Relaxed surfaces of W2C (Pnnm)

Miller indices refer to the conventional cell with roughly a = 5.2 Å, b = 4.7 Å, c = 3.0 Å. A slab's termination, or an adsorbate's site, needn't be the most stable one. Unless it was free, the lattice is the bulk crystal's, which may come from another functional.

A (011) slab (8 C and 16 W atoms), relaxed in RPBE:
24
Lattice="5.3044 0 0 0 5.6263 0 0 0 23.6619" pbc="T T F"
W 0.889 2.141 7.694
W 1.764 4.954 7.694
C 2.751 1.179 7.771
C 5.205 3.992 7.771
W 4.463 0.185 8.567
W 3.493 2.998 8.567
W 1.794 0.976 9.952
W 0.858 3.789 9.952
C 5.276 0.017 10.528
C 2.681 2.831 10.528
W 4.444 1.851 11.188
W 3.513 4.664 11.188
W 1.791 2.612 12.474
W 0.861 5.425 12.474
C 0.029 1.633 13.134
C 2.624 4.446 13.134
W 3.51 0.675 13.71
W 4.446 3.488 13.71
W 0.841 1.466 15.095
W 1.811 4.279 15.095
C 2.553 0.471 15.891
C 0.099 3.284 15.891
W 3.541 2.323 15.968
W 4.416 5.136 15.968

A (011) slab with H added as an adsorbate (16 C, 1 H and 32 W atoms), relaxed in RPBE with the first 24 atoms held:
49
Lattice="5.3044 5.6263 0 -5.3044 5.6263 0 0 0 23.6619" pbc="T T F"
W 0.889 2.141 6.444
W -3.541 4.954 6.444
W 1.764 4.954 6.444
W 0.889 7.767 6.444
C -0.099 3.992 6.521
C -2.553 6.805 6.521
C 2.751 6.805 6.521
C -0.099 9.618 6.521
W -1.811 2.998 7.317
W -0.841 5.811 7.317
W 4.463 5.811 7.317
W -1.811 8.624 7.317
W 0.858 3.789 8.702
W -3.51 6.602 8.702
W 1.794 6.602 8.702
W 0.858 9.415 8.702
C -2.624 2.831 9.278
C -0.029 5.644 9.278
C 5.276 5.644 9.278
C -2.624 8.457 9.278
W -0.861 1.851 9.938
W -1.791 4.664 9.938
W 3.513 4.664 9.938
W -0.861 7.478 9.938
W 1.789 2.611 11.228
W -4.441 5.422 11.23
W 0.868 5.423 11.23
W 1.785 8.244 11.225
C 0.022 1.629 11.879
C 2.627 4.437 11.886
C -2.661 4.454 11.873
C 0.012 7.266 11.872
W -0.855 3.476 12.454
W -1.792 6.298 12.48
W 3.503 6.297 12.457
W -0.855 9.127 12.477
W 0.829 1.482 13.839
W -3.495 4.262 13.821
W 1.784 4.287 13.842
W 0.847 7.09 13.802
C -2.808 6.082 14.6
C 2.552 6.108 14.629
C 0.102 8.92 14.615
W -1.765 2.341 14.711
C 0.076 3.327 14.653
W 4.399 5.125 14.711
W -0.909 5.198 14.81
W -1.737 7.878 14.791
H -0.877 6.66 16.08

A (011) slab with H added as an adsorbate (16 C, 1 H and 32 W atoms), relaxed in RPBE with the first 24 atoms held:
49
Lattice="5.3044 5.6263 0 -5.3044 5.6263 0 0 0 23.6619" pbc="T T F"
W 0.889 2.141 6.444
W -3.541 4.954 6.444
W 1.764 4.954 6.444
W 0.889 7.767 6.444
C -0.099 3.992 6.521
C -2.553 6.805 6.521
C 2.751 6.805 6.521
C -0.099 9.618 6.521
W -1.811 2.998 7.317
W -0.841 5.811 7.317
W 4.463 5.811 7.317
W -1.811 8.624 7.317
W 0.858 3.789 8.702
W -3.51 6.602 8.702
W 1.794 6.602 8.702
W 0.858 9.415 8.702
C -2.624 2.831 9.278
C -0.029 5.644 9.278
C 5.276 5.644 9.278
C -2.624 8.457 9.278
W -0.861 1.851 9.938
W -1.791 4.664 9.938
W 3.513 4.664 9.938
W -0.861 7.478 9.938
W 1.785 2.62 11.222
W -4.457 5.424 11.238
W 0.869 5.427 11.222
W 1.792 8.228 11.23
C 0.019 1.633 11.879
C -2.682 4.441 11.881
C 2.636 4.457 11.881
C 0.022 7.257 11.876
W -0.842 3.497 12.459
W -1.797 6.289 12.464
W 3.487 6.342 12.458
W -0.876 9.088 12.469
W 0.852 1.458 13.827
W -3.487 4.283 13.841
W 1.834 4.285 13.828
W 0.857 7.091 13.832
C 0.117 3.294 14.618
C -2.749 6.101 14.644
C 2.582 6.102 14.61
C 0.115 8.909 14.639
W -1.748 2.323 14.711
W -0.883 5.142 14.706
W -1.756 7.956 14.716
W 4.454 5.134 14.821
H 4.247 5.127 16.56
